Relaxed surfaces of KXe34F (P-6m2)

Miller indices refer to the conventional cell with roughly a = 12.9 Å, c = 13.9 Å. A slab's termination, or an adsorbate's site, needn't be the most stable one. Unless it was free, the lattice is the bulk crystal's, which may come from another functional.

A (10-11) slab (2 F, 2 K and 68 Xe atoms), relaxed in r2SCAN+rVV10 with the first 37 atoms held:
72
Lattice="12.7835 0 0 6.3917 17.665 0 0 0 32.8139" pbc="T T F"
Xe 6.392 7.116 12.158
Xe 10.694 7.361 12.209
Xe 14.873 7.361 12.209
Xe 4.232 10.729 13.365
Xe 8.551 10.729 13.365
K 12.783 10.727 13.368
Xe 12.783 14.849 13.587
Xe 8.529 14.977 13.634
Xe 17.038 14.977 13.634
Xe 4.351 0.795 14.735
Xe 8.432 0.795 14.735
Xe 12.783 0.738 14.806
Xe 4.339 4.887 14.929
Xe 8.445 4.887 14.929
Xe 12.783 4.937 15.016
Xe 6.392 8.414 16.244
Xe 10.67 8.429 16.226
Xe 14.896 8.429 16.226
Xe 10.694 12.581 16.407
Xe 14.873 12.581 16.407
Xe 6.392 12.684 16.635
Xe 12.783 16.09 17.682
Xe 8.488 16.013 17.778
Xe 17.079 16.013 17.778
Xe 2.137 2.617 17.901
Xe 10.646 2.617 17.901
Xe 6.392 2.691 18.016
Xe 4.272 6.085 19.14
Xe 8.511 6.085 19.14
Xe 12.783 6.101 19.119
Xe 12.783 10.359 19.377
Xe 4.339 10.455 19.406
Xe 8.445 10.455 19.406
Xe 10.529 13.798 20.532
Xe 15.038 13.798 20.532
F 6.392 13.778 20.557
Xe 12.783 0.178 20.785
Xe 6.364 1.674 7.431
Xe 10.743 1.736 7.536
Xe 4.263 5.201 8.897
Xe 8.506 5.217 8.894
Xe 12.786 5.31 8.897
Xe 4.268 9.469 9.119
Xe 8.514 9.478 9.12
Xe 12.781 9.528 9.193
Xe 6.388 13.008 10.384
Xe 10.68 12.92 10.527
Xe 14.884 12.914 10.529
Xe 6.412 17.226 10.614
Xe 10.678 17.223 10.608
Xe 14.903 17.21 10.6
Xe 10.621 3.032 11.835
Xe 2.153 3.039 11.853
F 6.392 2.856 15.232
Xe 4.286 0.245 20.812
Xe 8.525 0.445 21.034
K 6.174 3.358 21.31
Xe 10.969 3.744 22.109
Xe 2.479 3.795 22.052
Xe 14.542 7.931 22.435
Xe 10.27 7.96 22.425
Xe 6.032 8.087 22.356
Xe 7.497 12.004 22.948
Xe 17.671 15.215 23.319
Xe 11.973 11.484 23.711
Xe 16.254 11.388 23.895
Xe 13.258 15.463 23.921
Xe 9.014 15.691 23.98
Xe 7.673 4.909 24.385
Xe 5.053 1.621 24.669
Xe 0.634 1.541 25.061
Xe 9.281 1.021 25.246

A (10-12) slab (2 F, 2 K and 68 Xe atoms), relaxed in r2SCAN+rVV10 with the first 30 atoms held:
72
Lattice="12.7835 0 0 0 26.0719 0 0 0 27.1905" pbc="T T F"
Xe 6.392 4.261 11.525
Xe 4.302 17.414 11.498
Xe 8.481 17.414 11.498
Xe 2.089 4.475 11.655
Xe 10.694 4.475 11.655
Xe 0 17.435 11.748
Xe 2.119 10.379 11.928
Xe 6.392 10.402 11.914
Xe 10.664 10.379 11.928
Xe 0 23.438 11.914
Xe 4.351 23.515 11.866
Xe 8.432 23.515 11.866
Xe 4.339 1.241 13.403
Xe 8.445 1.241 13.403
Xe 0 1.259 13.502
Xe 6.392 14.334 13.565
Xe 2.053 14.415 13.625
Xe 10.73 14.415 13.625
K 0 7.268 13.862
Xe 4.232 7.271 13.86
Xe 8.551 7.271 13.86
Xe 2.097 20.199 13.927
Xe 10.687 20.199 13.927
Xe 6.392 20.304 13.862
Xe 0 11.085 15.433
Xe 4.255 11.191 15.52
Xe 8.529 11.191 15.52
Xe 2.137 24.187 15.456
Xe 10.646 24.187 15.456
Xe 6.392 24.219 15.59
Xe 2.966 16.934 7.525
Xe 9.817 16.934 7.525
Xe 4.279 23.822 7.532
Xe 8.504 23.822 7.532
Xe 0 3.633 7.907
Xe 4.361 3.246 8.105
Xe 8.422 3.246 8.105
K 6.392 16.487 8.952
Xe 6.392 20.232 9.051
Xe 4.268 7.461 9.447
Xe 8.515 7.461 9.447
Xe 2.14 20.604 9.571
Xe 10.644 20.604 9.571
Xe 0 7.555 9.652
Xe 0 13.674 9.817
Xe 4.265 13.522 9.856
Xe 8.519 13.522 9.856
Xe 2.133 0.437 9.958
Xe 10.65 0.437 9.958
F 6.392 1.389 10.881
F 0 16.38 14.558
Xe 6.392 4.142 15.832
Xe 2.085 4.177 15.805
Xe 10.698 4.177 15.805
Xe 4.178 17.182 15.901
Xe 8.605 17.182 15.901
Xe 2.095 8.04 17.458
Xe 10.688 8.04 17.458
Xe 6.392 8.07 17.638
Xe 0 21.054 17.58
Xe 4.256 21.136 17.638
Xe 8.527 21.136 17.638
Xe 2.067 14.049 17.815
Xe 10.717 14.049 17.815
Xe 0 0.928 17.874
Xe 4.237 1.055 17.899
Xe 8.546 1.055 17.899
Xe 6.392 14.001 17.951
Xe 0 4.872 19.618
Xe 6.392 17.939 19.645
Xe 2.124 17.912 19.657
Xe 10.66 17.912 19.657

A (21-30) slab (3 F, 3 K and 102 Xe atoms), relaxed in r2SCAN+rVV10 with the first 42 atoms held:
108
Lattice="13.7655 0 0 0 33.8219 0 0 0 28.044" pbc="T T F"
Xe 3.572 6.384 11.895
Xe 10.193 6.384 11.895
Xe 3.572 17.687 12.048
Xe 10.193 17.687 12.048
Xe 3.479 28.983 11.964
Xe 10.287 28.983 11.964
Xe 6.883 1.725 12.836
Xe 0 1.612 12.922
Xe 0 12.876 12.865
Xe 6.883 13.012 12.903
K 0 24.159 12.893
Xe 6.883 24.159 12.893
Xe 3.349 21.789 13.349
Xe 10.417 21.789 13.349
Xe 3.479 10.471 13.35
Xe 10.287 10.471 13.35
Xe 3.479 33.022 13.364
Xe 10.287 33.022 13.364
Xe 6.883 5.582 14.172
Xe 0 5.618 14.309
Xe 0 16.911 14.288
F 6.883 16.911 14.288
Xe 0 28.159 14.275
Xe 6.883 28.177 14.415
Xe 3.572 14.583 14.736
Xe 10.193 14.583 14.736
Xe 3.349 25.738 14.717
Xe 10.417 25.738 14.717
Xe 3.349 3.206 14.797
Xe 10.417 3.206 14.797
Xe 6.883 20.831 15.611
Xe 0 9.663 15.682
Xe 6.883 9.663 15.682
Xe 0 20.962 15.666
Xe 0 32.24 15.688
Xe 6.883 32.139 15.788
Xe 3.479 7.24 16.149
Xe 10.287 7.24 16.149
Xe 3.572 18.463 16.08
Xe 10.193 18.463 16.08
Xe 3.572 29.766 16.232
Xe 10.193 29.766 16.232
Xe 3.624 16.723 7.562
Xe 10.142 16.723 7.562
Xe 4.878 5.668 8.201
Xe 8.888 5.668 8.201
Xe 6.883 1.524 8.443
Xe 6.883 12.138 8.43
Xe 0 0.846 8.484
Xe 0 23.304 8.527
Xe 6.883 23.325 8.586
Xe 3.074 9.582 8.93
Xe 10.692 9.582 8.93
Xe 3.478 20.779 9.042
Xe 10.288 20.779 9.042
Xe 3.556 32.217 8.96
Xe 10.21 32.217 8.96
K 0 11.651 9.665
Xe 0 4.976 9.779
Xe 6.883 27.417 9.947
Xe 0 16.133 9.967
Xe 0 27.341 10.099
Xe 6.883 16.093 10.316
Xe 3.33 13.557 10.433
Xe 10.436 13.557 10.433
Xe 3.414 2.451 10.564
Xe 10.352 2.451 10.564
Xe 3.351 24.892 10.569
Xe 10.414 24.892 10.569
F 6.883 5.595 10.988
Xe 6.883 8.728 11.04
Xe 0 31.449 11.388
Xe 0 20.208 11.465
Xe 6.883 31.475 11.473
Xe 0 8.722 11.64
Xe 6.883 20.059 11.602
K 0 1.949 16.501
Xe 6.883 15.262 16.867
Xe 0 13.8 17.003
Xe 0 24.94 17.011
Xe 6.883 2.58 17.097
Xe 6.883 25.215 17.113
F 6.883 29.411 17.241
Xe 3.462 0.017 17.576
Xe 10.304 0.017 17.576
Xe 3.413 11.281 17.691
Xe 10.353 11.281 17.691
Xe 3.555 22.457 17.682
Xe 10.21 22.457 17.682
Xe 0 17.884 18.57
Xe 6.883 6.575 18.734
Xe 0 29.29 18.734
Xe 2.198 3.959 18.776
Xe 11.567 3.959 18.776
Xe 3.419 26.538 19.102
Xe 10.347 26.538 19.102
Xe 0 7.647 19.271
Xe 3.409 15.314 19.274
Xe 10.356 15.314 19.274
Xe 6.883 18.703 19.255
Xe 0 0.164 19.878
Xe 4.862 30.465 19.915
Xe 8.904 30.465 19.915
Xe 6.883 12.303 20.023
Xe 0 21.985 20.116
Xe 6.883 0.347 20.614
Xe 6.883 22.888 20.614
Xe 0 11.819 20.665

A (11-21) slab (2 F, 2 K and 68 Xe atoms), relaxed in r2SCAN+rVV10 with the first 27 atoms held:
72
Lattice="18.7858 0 0 5.7374 17.8883 0 0 0 27.0113" pbc="T T F"
F 19.48 5.074 11.532
Xe 15.13 11.037 11.532
Xe 10.781 16.999 11.532
Xe 11.119 9.604 11.939
Xe 15.657 3.753 12
Xe 6.832 15.646 12.037
Xe 12.994 0.314 12.515
Xe 8.649 6.304 12.473
Xe 4.268 12.282 12.509
Xe 4.517 4.928 12.927
Xe 19.141 10.976 13.021
Xe 14.729 16.825 12.966
Xe 2.083 1.672 13.434
Xe 16.664 7.475 13.383
Xe 12.207 13.433 13.577
Xe 16.89 0.11 13.946
Xe 12.636 6.177 13.958
Xe 8.355 12.129 14.074
Xe 10.087 2.79 14.431
Xe 5.737 8.753 14.431
K 20.174 14.716 14.431
Xe 20.508 7.291 14.789
Xe 6.083 1.397 14.905
Xe 16.298 13.382 14.916
Xe 18.091 4.021 15.285
Xe 13.596 10.07 15.428
Xe 9.354 15.846 15.479
Xe 20.993 7.613 6.631
Xe 12.223 10.366 7.86
Xe 17.08 9.61 8.036
Xe 8.363 16.972 8.047
Xe 5.759 13.422 8.423
Xe 14.534 1.615 8.456
Xe 7.015 5.935 8.5
Xe 17.839 5.519 8.951
Xe 20.635 11.74 8.977
Xe 16.206 17.867 8.954
Xe 2.95 3.9 9.336
Xe 13.654 14.426 9.437
K 10.382 7.384 9.586
Xe 14.063 7.115 9.908
Xe 18.472 1.463 10.103
Xe 9.675 13.139 10.063
Xe 11.44 3.884 10.408
Xe 7.103 9.73 10.417
Xe 21.623 15.791 10.523
Xe 20.909 7.794 10.811
Xe 7.418 2.469 10.913
Xe 17.723 14.371 11.036
F 10.905 10.766 14.448
Xe 14.12 2.691 15.944
Xe 5.207 14.576 15.9
Xe 9.668 8.458 16.13
Xe 21.632 11.205 16.341
Xe 17.441 17.125 16.315
Xe 7.17 5.167 16.452
Xe 3.238 3.867 16.934
Xe 17.713 9.79 16.899
Xe 13.386 15.738 16.955
Xe 0.72 0.558 17.388
Xe 15.127 6.548 17.415
Xe 10.805 12.355 17.493
Xe 6.791 11.076 17.95
Xe 21.316 17.117 17.997
Xe 11.23 5.055 18.07
Xe 18.913 13.685 18.241
Xe 8.799 1.639 18.441
Xe 4.253 7.719 18.427
Xe 4.74 0.362 18.972
Xe 19.064 6.178 18.969
Xe 14.87 12.232 18.982
Xe 7.762 14.918 19.472

A (11-22) slab (3 F, 3 K and 102 Xe atoms), relaxed in r2SCAN+rVV10 with the first 42 atoms held:
108
Lattice="18.7858 0 0 0 22.1416 0 0 0 29.7366" pbc="T T F"
Xe 7.469 12.39 12.437
Xe 7.538 4.913 12.501
Xe 16.89 8.658 12.464
Xe 17.054 1.32 12.616
Xe 16.985 15.984 12.552
Xe 7.633 19.729 12.589
Xe 2.228 14.729 13.216
Xe 2.121 0.123 13.332
Xe 11.525 3.667 13.32
Xe 11.556 11.067 13.286
Xe 11.529 18.478 13.315
Xe 2.083 7.289 13.373
Xe 6.072 15.946 13.942
Xe 15.469 12.277 13.995
Xe 6.211 1.206 14.12
Xe 15.657 4.876 14.12
Xe 6.083 8.614 14.067
Xe 15.531 19.685 14.118
K 10.087 0 14.868
F 0.694 3.69 14.868
Xe 10.087 7.381 14.868
Xe 0.694 11.071 14.868
Xe 10.087 14.761 14.868
Xe 0.694 18.451 14.868
Xe 13.963 1.206 15.616
Xe 4.517 4.876 15.617
Xe 4.643 19.685 15.619
Xe 14.09 8.614 15.669
Xe 4.705 12.277 15.742
Xe 14.102 15.946 15.795
Xe 18.053 0.123 16.405
Xe 8.649 3.667 16.417
Xe 18.091 7.289 16.364
Xe 8.645 18.478 16.421
Xe 8.617 11.067 16.451
Xe 17.946 14.729 16.52
Xe 3.12 1.32 17.121
Xe 12.541 19.729 17.147
Xe 12.636 4.913 17.236
Xe 3.188 15.984 17.185
Xe 3.283 8.658 17.273
Xe 12.705 12.39 17.299
Xe 2.363 12.182 7.501
Xe 11.697 15.807 7.546
Xe 2.469 19.61 7.572
Xe 15.591 9.219 8.188
Xe 6.379 3.589 8.419
Xe 6.64 11.157 8.361
Xe 15.444 13.886 8.407
Xe 15.746 22.121 8.451
Xe 11.479 11.593 9.036
Xe 0.918 8.398 9.144
Xe 1.047 1.302 9.201
Xe 10.418 4.928 9.218
Xe 0.786 15.923 9.168
Xe 10.394 19.712 9.17
Xe 4.982 7.304 9.993
Xe 4.89 14.693 10.024
Xe 14.423 18.291 9.994
Xe 14.468 3.744 10.099
Xe 5.045 22.076 10.104
Xe 18.333 12.187 10.837
Xe 8.933 15.988 10.802
Xe 8.947 8.63 10.888
Xe 18.376 19.73 10.886
Xe 9.035 1.221 11.001
K 14.603 11.203 11.011
Xe 18.458 4.862 11.164
Xe 13.022 7.559 11.48
Xe 3.477 10.92 11.495
Xe 3.564 18.437 11.624
Xe 12.929 14.713 11.706
Xe 3.524 3.65 11.828
Xe 12.964 22.109 11.752
F 4.783 13.242 13.1
F 15.391 13.242 16.637
Xe 16.649 3.65 17.909
Xe 7.245 14.713 18.031
Xe 7.21 22.109 17.985
Xe 16.61 18.437 18.113
Xe 16.697 10.92 18.241
Xe 7.152 7.559 18.257
Xe 1.716 4.862 18.573
Xe 11.138 1.221 18.736
K 5.571 11.203 18.725
Xe 11.227 8.63 18.849
Xe 1.841 12.187 18.899
Xe 11.24 15.988 18.935
Xe 1.797 19.73 18.851
Xe 5.705 3.744 19.638
Xe 15.129 22.076 19.632
Xe 15.192 7.304 19.744
Xe 15.283 14.693 19.713
Xe 5.751 18.291 19.743
Xe 0.341 1.302 20.536
Xe 9.756 4.928 20.518
Xe 0.47 8.398 20.592
Xe 0.602 15.923 20.568
Xe 9.78 19.712 20.567
Xe 8.695 11.593 20.701
Xe 13.795 3.589 21.318
Xe 4.73 13.886 21.329
Xe 4.428 22.121 21.285
Xe 13.534 11.157 21.376
Xe 4.583 9.219 21.548
Xe 17.811 12.182 22.236
Xe 8.477 15.807 22.191
Xe 17.705 19.61 22.164

A (21-31) slab (3 F, 3 K and 102 Xe atoms), relaxed in r2SCAN+rVV10 with the first 42 atoms held:
108
Lattice="18.7858 0 0 -2.9616 25.9031 0 0 0 27.5788" pbc="T T F"
Xe 2.083 4.001 11.729
Xe 1.723 9.781 11.792
Xe 13.596 12.633 11.793
Xe 6.431 21.171 11.783
Xe 8.992 1.231 11.885
Xe 13.206 18.41 11.938
Xe 2.826 13.97 12.435
Xe 10.087 5.314 12.451
Xe 2.42 19.866 12.501
Xe 14.355 22.604 12.456
Xe 16.89 2.594 12.578
Xe 9.752 11.457 12.584
Xe -0.695 6.705 13.007
F 10.781 15.36 13.118
Xe 6.083 4.063 13.224
Xe -1.161 12.697 13.211
Xe 10.442 21.446 13.247
Xe 3.508 23.964 13.24
Xe 7.18 8.133 13.813
Xe -0.05 16.77 13.759
K 11.475 25.406 13.785
Xe 14.09 5.511 13.909
Xe 6.958 14.177 13.87
Xe -0.344 22.805 14.016
Xe 7.965 18.115 14.385
Xe 15.13 9.549 14.452
Xe 14.604 15.53 14.509
Xe 3.617 0.839 14.553
Xe 3.283 6.942 14.634
Xe 7.599 24.214 14.556
Xe 11.556 2.308 15.107
Xe 4.295 10.941 15.14
Xe 15.824 19.594 15.12
Xe 11.182 8.343 15.247
Xe 3.937 16.978 15.235
Xe 15.351 25.566 15.195
Xe 12.169 12.47 15.733
Xe 0.694 3.737 15.787
Xe 11.809 18.25 15.795
Xe 4.897 21.102 15.797
Xe 7.469 0.975 15.941
Xe 0.293 9.699 15.889
Xe 3.613 3.935 7.516
Xe 15.16 12.848 7.514
Xe 14.747 18.554 7.68
Xe 11.62 5.449 8.235
Xe 3.972 14.871 8.171
Xe 15.796 22.784 8.245
Xe 11.193 11.423 8.348
Xe 3.21 19.418 8.28
Xe 18.378 2.693 8.39
Xe 4.997 24.081 8.938
Xe 7.676 4.087 9.022
Xe 0.782 6.894 8.954
Xe 0.402 12.893 9.107
Xe 11.769 21.381 9.1
Xe 12.166 15.473 9.274
Xe 8.697 8.317 9.699
Xe 15.558 5.592 9.793
Xe 1.03 22.884 9.837
Xe 8.229 14.27 9.851
Xe 12.862 25.5 9.871
Xe 4.832 6.985 10.328
Xe 16.533 9.748 10.271
Xe 5.012 1.059 10.407
Xe 16.355 15.71 10.47
Xe 9.372 18.172 10.599
Xe 8.958 24.325 10.574
K 1.772 16.993 10.732
Xe 5.662 11.135 10.993
Xe -1.499 19.745 11.013
Xe 12.973 2.442 11.14
Xe 12.628 8.485 11.186
Xe -1.871 25.728 11.217
Xe 5.404 17.135 11.27
F 2.247 6.911 12.068
F 2.197 21.581 14.738
Xe 8.616 5.131 16.398
Xe 12.854 22.536 16.416
Xe 1.368 13.789 16.532
Xe 15.492 2.464 16.568
Xe 8.204 11.032 16.714
Xe 0.967 19.616 16.824
K 5.641 7.757 16.908
Xe 9.374 15.181 16.995
Xe 16.574 6.616 17.297
Xe 8.998 21.148 17.328
Xe 2.05 23.737 17.279
Xe 4.763 4.009 17.441
Xe 16.153 12.476 17.365
Xe -1.671 16.573 17.927
Xe 9.993 25.3 17.851
Xe 5.403 14.01 17.963
Xe -1.928 22.572 18.037
Xe 12.549 5.354 18.062
Xe 2.16 0.813 18.628
Xe 6.441 18.067 18.571
Xe 1.984 6.952 18.737
Xe 13.289 9.549 18.745
Xe 13.173 15.27 18.833
Xe 6.06 23.966 18.75
Xe 14.071 19.518 19.242
Xe 9.872 2.243 19.321
Xe 8.733 7.894 19.485
Xe 4.814 10.141 19.517
Xe 13.96 25.443 19.473
Xe 2.412 16.646 19.57
Xe 3.459 20.824 20.105

A (30-32) slab (4 F, 4 K and 136 Xe atoms), relaxed in r2SCAN+rVV10 with the first 36 atoms held:
144
Lattice="12.7835 0 0 0 46.8578 0 0 0 28.5692" pbc="T T F"
Xe 4.339 6.679 14.248
Xe 8.445 6.679 14.248
Xe 0 6.745 14.325
Xe 2.089 14.513 14.285
Xe 10.694 14.513 14.285
Xe 4.255 22.358 14.335
Xe 8.529 22.358 14.335
Xe 6.392 45.718 14.347
Xe 0 22.452 14.435
Xe 6.392 30.239 14.36
Xe 2.053 30.339 14.372
Xe 10.73 30.339 14.372
Xe 0 37.855 14.366
Xe 4.302 38.105 14.372
Xe 8.481 38.105 14.372
Xe 2.137 45.853 14.37
Xe 10.646 45.853 14.37
Xe 6.392 14.657 14.49
Xe 4.351 2.621 14.811
Xe 8.432 2.621 14.811
Xe 0 2.578 14.891
Xe 2.113 10.399 14.871
Xe 6.392 10.388 14.891
Xe 10.67 10.399 14.871
Xe 0 18.198 14.891
Xe 2.119 25.995 14.915
Xe 6.392 26.007 14.891
Xe 10.664 25.995 14.915
F 0 33.817 14.891
Xe 4.137 33.832 14.863
Xe 8.646 33.832 14.863
Xe 2.159 41.628 14.888
K 6.392 41.627 14.891
Xe 10.624 41.628 14.888
Xe 4.295 18.139 15
Xe 8.488 18.139 15
Xe 12.567 9.936 7.269
Xe 6.407 2.007 7.398
Xe 0.592 25.481 7.388
Xe 10.792 2.117 7.486
Xe 4.111 9.992 7.51
Xe 7.615 25.648 7.464
Xe 8.343 10.074 7.555
Xe 10.506 17.927 7.627
Xe 10.625 33.319 7.565
Xe 2.244 33.411 7.594
Xe 0.163 41.174 7.552
Xe 1.987 17.648 7.65
Xe 6.194 18.06 7.667
Xe 4.211 22.14 7.969
Xe 8.544 5.809 8.119
Xe 10.473 13.739 8.087
Xe 10.657 28.98 8.147
Xe 2.093 44.991 8.099
Xe 4.295 5.734 8.222
Xe 0.048 5.828 8.199
Xe 6.14 13.768 8.18
Xe 8.479 21.59 8.18
Xe 6.347 29.55 8.192
Xe 8.531 37.095 8.218
Xe 4.247 37.191 8.212
Xe 6.346 44.56 8.225
Xe 10.586 44.706 8.183
Xe 12.78 21.483 8.331
Xe 2.195 29.212 8.318
Xe 12.778 36.976 8.29
Xe 1.75 13.262 8.935
K 4.083 25.824 8.867
Xe 10.551 24.263 10.673
Xe 8.522 0.509 10.852
Xe 4.243 0.593 10.851
Xe 6.366 8.357 10.929
Xe 10.662 8.491 10.947
Xe 12.78 0.611 10.977
Xe 2.006 8.674 10.967
Xe 8.401 16.26 11.024
Xe 2.12 24.123 11.047
Xe 4.272 31.934 11.028
Xe 8.539 31.896 10.986
Xe 2.124 39.624 11.035
Xe 10.663 39.638 10.979
Xe 6.388 39.718 11.005
Xe 4.184 16.226 11.08
Xe 12.628 16.219 11.064
Xe 6.377 24.081 11.122
Xe 0.009 31.878 11.053
Xe 10.571 4.208 11.503
Xe 8.646 12.09 11.531
Xe 2.128 19.87 11.506
F 0.007 22.312 11.542
Xe 2.154 4.266 11.56
Xe 6.346 19.9 11.563
Xe 10.617 19.922 11.559
Xe 12.776 27.709 11.623
Xe 8.477 27.766 11.591
Xe 6.395 35.536 11.614
Xe 0.006 43.296 11.56
Xe 4.418 12.044 11.711
Xe 2.06 35.419 11.74
Xe 10.726 35.413 11.743
Xe 8.478 43.245 11.744
Xe 4.271 43.279 11.708
Xe 4.261 27.846 11.759
K 0.022 12.199 12.416
F 6.399 1.325 12.925
F 6.383 16.555 16.83
Xe 10.936 35.916 17.443
K 12.709 23.834 17.459
Xe 0.148 32.168 17.507
Xe 2.213 36.092 17.605
Xe 8.354 43.859 17.611
Xe 2.16 5.124 17.675
Xe 6.397 5.138 17.735
Xe 10.638 5.095 17.688
Xe 0.002 12.963 17.7
Xe 4.287 13.336 17.724
Xe 8.499 13.338 17.73
Xe 10.676 20.642 17.7
Xe 6.37 20.735 17.695
Xe 4.166 28.587 17.681
Xe 8.568 28.57 17.686
Xe 6.528 36.137 17.708
Xe 4.175 44.111 17.666
Xe 12.696 44.052 17.739
Xe 2.069 20.66 17.768
Xe 4.715 40.002 18.014
Xe 10.555 0.85 18.249
Xe 6.346 0.872 18.197
Xe 2.075 0.921 18.278
Xe 0 8.756 18.281
Xe 4.252 8.903 18.258
Xe 8.537 8.893 18.255
Xe 8.903 39.68 18.326
Xe 0.332 39.806 18.269
Xe 12.765 27.445 18.364
Xe 3.673 24.415 18.498
Xe 8.999 24.378 18.451
Xe 12.754 17.045 19.002
Xe 4.349 32.601 18.97
Xe 8.761 32.586 18.983
Xe 4.287 17.309 19.13
Xe 8.456 17.316 19.129
Xe 12.634 23.001 20.947
Xe 8.606 21.103 21.429

A (20-21) slab (2 F, 2 K and 68 Xe atoms), relaxed in r2SCAN+rVV10 with the first 30 atoms held:
72
Lattice="12.7835 0 0 6.3917 29.6736 0 0 0 25.7468" pbc="T T F"
Xe 10.694 28.2 11.005
Xe 14.873 28.2 11.005
Xe 6.392 2.255 11.204
Xe 6.392 28.365 11.193
Xe 2.097 2.209 11.318
Xe 10.687 2.209 11.318
Xe 8.445 20.41 11.827
Xe 17.122 20.41 11.827
Xe 12.783 20.483 11.896
Xe 10.67 24.175 12.038
Xe 14.896 24.175 12.038
Xe 6.392 24.166 12.06
Xe 6.392 12.649 12.783
Xe 10.646 12.785 12.791
Xe 14.921 12.785 12.791
Xe 4.351 16.438 12.831
Xe 8.432 16.438 12.831
Xe 12.783 16.404 12.916
Xe 4.302 5.084 13.641
Xe 8.481 5.084 13.641
Xe 12.783 4.834 13.663
Xe 2.159 8.643 13.768
K 6.392 8.641 13.772
Xe 10.624 8.643 13.768
Xe 12.783 26.938 14.492
Xe 8.445 27.039 14.492
Xe 17.122 27.039 14.492
Xe 4.137 0.891 14.598
Xe 8.646 0.891 14.598
F 12.783 0.879 14.628
Xe 12.783 3.188 7.652
Xe 6.392 21.698 8.388
Xe 10.664 21.779 8.408
Xe 14.903 21.779 8.408
Xe 8.627 25.518 8.488
Xe 16.94 25.518 8.488
Xe 4.24 17.977 8.598
Xe 8.543 17.977 8.598
Xe 4.276 13.878 9.243
Xe 8.507 13.878 9.243
Xe 12.783 14.41 9.192
K 12.783 24.657 9.356
Xe 2.104 6.246 10.066
Xe 6.392 6.243 10.071
Xe 10.68 6.246 10.066
Xe 12.783 10.089 10.177
Xe 4.312 9.848 10.482
Xe 8.472 9.848 10.482
F 6.392 18.184 11.009
Xe 10.633 19.15 15.417
Xe 14.934 19.15 15.417
Xe 6.392 19.16 15.354
Xe 12.783 22.825 15.541
Xe 8.533 22.85 15.491
Xe 17.034 22.85 15.491
Xe 4.309 11.305 16.187
Xe 8.475 11.305 16.187
Xe 12.783 11.384 16.316
Xe 6.392 15.054 16.415
Xe 10.629 15.06 16.476
Xe 14.938 15.06 16.476
Xe 2.057 3.541 16.953
Xe 10.726 3.541 16.953
Xe 6.392 3.452 17.201
Xe 4.308 7.25 17.207
Xe 8.476 7.25 17.207
Xe 12.783 7.27 17.319
Xe 8.458 29.278 18.018
Xe 17.109 29.278 18.018
Xe 6.392 25.504 18.099
Xe 10.658 25.613 18.055
Xe 14.909 25.613 18.055

A (10-13) slab (3 F, 3 K and 102 Xe atoms), relaxed in r2SCAN+rVV10 with the first 42 atoms held:
108
Lattice="12.7835 0 0 6.3917 35.9521 0 0 0 28.1272" pbc="T T F"
Xe 10.743 31.854 11.835
Xe 14.824 31.854 11.835
Xe 6.392 31.769 11.87
Xe 12.783 22.519 12.019
Xe 4.339 22.589 12.091
Xe 8.445 22.589 12.091
Xe 6.392 2.684 12.607
Xe 4.279 12.11 12.567
Xe 8.505 12.11 12.567
Xe 12.783 12.089 12.576
Xe 2.089 2.874 12.77
Xe 10.694 2.874 12.77
Xe 6.392 19.009 13.333
Xe 8.488 28.246 13.33
Xe 17.079 28.246 13.33
Xe 12.783 28.36 13.282
Xe 10.646 19.099 13.436
Xe 14.921 19.099 13.436
Xe 2.119 8.655 13.999
Xe 6.392 8.68 13.989
Xe 10.664 8.655 13.999
Xe 10.73 35.351 13.969
Xe 14.837 35.351 13.969
Xe 6.392 35.352 14.069
Xe 4.302 15.666 14.719
Xe 8.481 15.666 14.719
F 6.392 24.951 14.695
Xe 10.529 24.981 14.683
Xe 15.038 24.981 14.683
Xe 12.783 15.647 14.968
Xe 4.232 5.274 15.401
Xe 8.551 5.274 15.401
K 12.783 5.271 15.402
Xe 8.529 31.933 15.487
Xe 17.038 31.933 15.487
Xe 12.783 31.942 15.623
Xe 12.783 21.542 16.108
Xe 4.351 21.626 16.073
Xe 8.432 21.626 16.073
Xe 6.392 12.291 16.258
Xe 10.73 12.362 16.33
Xe 14.837 12.362 16.33
Xe 6.392 32.851 7.539
Xe 10.685 32.957 7.612
Xe 14.882 32.957 7.612
Xe 12.783 13.229 8.242
Xe 10.624 22.204 8.25
Xe 14.943 22.204 8.25
Xe 6.392 22.222 8.289
Xe 4.316 13.413 8.406
Xe 8.468 13.413 8.406
Xe 12.783 2.669 8.921
Xe 4.327 2.371 8.986
Xe 8.457 2.371 8.986
Xe 8.526 29.36 9.04
Xe 12.783 29.356 8.954
Xe 17.041 29.36 9.04
Xe 2.139 9.695 9.683
Xe 6.392 9.699 9.653
Xe 10.645 9.695 9.683
Xe 4.315 18.626 9.677
Xe 8.468 18.626 9.677
Xe 12.783 18.798 9.651
Xe 10.65 25.899 10.438
Xe 14.917 25.899 10.438
Xe 8.548 35.184 10.463
Xe 17.019 35.184 10.463
Xe 6.392 25.885 10.658
Xe 4.269 6.177 11.11
Xe 8.514 6.177 11.11
Xe 10.673 15.48 11.25
Xe 14.894 15.48 11.25
Xe 12.783 6.234 11.313
K 6.392 15.834 11.803
F 12.783 35.772 11.802
Xe 2.102 1.844 16.831
Xe 6.392 1.825 16.839
Xe 10.681 1.844 16.831
Xe 6.392 28.384 16.872
Xe 10.622 28.424 16.884
Xe 14.945 28.424 16.884
Xe 6.392 18.136 17.54
Xe 12.783 8.782 17.582
F 12.783 14.07 17.616
Xe 10.681 18.077 17.62
Xe 14.886 18.077 17.62
Xe 4.255 8.9 17.732
Xe 8.529 8.9 17.732
Xe 8.445 25.106 18.266
Xe 17.122 25.106 18.266
Xe 6.392 34.26 18.406
Xe 10.676 34.321 18.372
Xe 14.891 34.321 18.372
Xe 12.783 25.162 18.495
K 12.783 30.492 18.692
Xe 4.172 14.763 19.023
Xe 8.611 14.763 19.023
Xe 2.094 5.422 19.066
Xe 10.69 5.422 19.066
Xe 6.392 5.437 19.242
Xe 8.83 30.743 19.819
Xe 16.737 30.743 19.819
Xe 10.64 21.701 19.913
Xe 14.927 21.701 19.913
Xe 6.392 21.673 19.962
Xe 2.048 11.431 20.406
Xe 10.735 11.431 20.406
Xe 6.392 11.338 20.577
